Relaxed point defects in Sc2N (R-3m)

Each is one defect in a periodic cell, named by the atoms that it adds and removes. Nearby atoms may have rearranged, and its site needn't be the most stable one. Unless it was free, the lattice is the bulk crystal's, which may come from another functional.

One interstitial He atom (HeN16Sc32), relaxed in r2SCAN with the lattice free:
49
Lattice="-6.4481 -3.7228 -5.3562 0 -7.4457 5.3561 -6.4481 3.7228 5.3562" pbc="T T T"
He -6.445 -5.585 -2.26
Sc -6.445 -9.293 -1.227
Sc -8.096 -6.539 -1.184
Sc -4.793 -6.539 -1.184
Sc -9.656 -3.731 -1.227
Sc -6.445 -3.678 -1.184
Sc -3.233 -3.731 -1.227
Sc -11.275 -0.929 -1.24
Sc -8.054 -0.925 -1.222
Sc -4.835 -0.925 -1.222
Sc -1.614 -0.929 -1.24
N -6.444 -5.585 0.028
N -8.058 -2.78 0.002
N -4.831 -2.78 0.002
N -6.445 0.005 0.006
Sc -6.445 -7.445 1.214
Sc -8.055 -4.655 1.214
Sc -4.834 -4.655 1.214
Sc -9.675 -1.864 1.208
Sc -6.445 -1.857 1.228
Sc -3.214 -1.864 1.208
Sc -9.661 -5.586 4.135
Sc -6.445 -5.585 4.147
Sc -3.228 -5.586 4.135
Sc -8.052 -2.799 4.135
Sc -4.837 -2.799 4.135
Sc -6.444 -0.007 4.116
N -9.67 -7.447 5.347
N -3.219 -7.447 5.347
N -6.445 -1.861 5.347
N -8.059 0.928 5.321
N -4.83 0.928 5.321
N -11.27 -4.662 5.359
N -8.052 -4.657 5.362
N -4.837 -4.657 5.362
N -1.619 -4.662 5.359
N -9.657 -1.868 5.359
N -3.232 -1.868 5.359
Sc -6.445 1.86 6.512
Sc -11.285 -6.521 6.564
Sc -8.062 -6.519 6.576
Sc -4.827 -6.519 6.576
Sc -1.604 -6.521 6.564
Sc -9.664 -3.726 6.584
Sc -6.445 -3.718 6.576
Sc -3.225 -3.726 6.584
Sc -8.054 -0.925 6.564
Sc -4.835 -0.925 6.564
N -6.445 -3.721 10.677
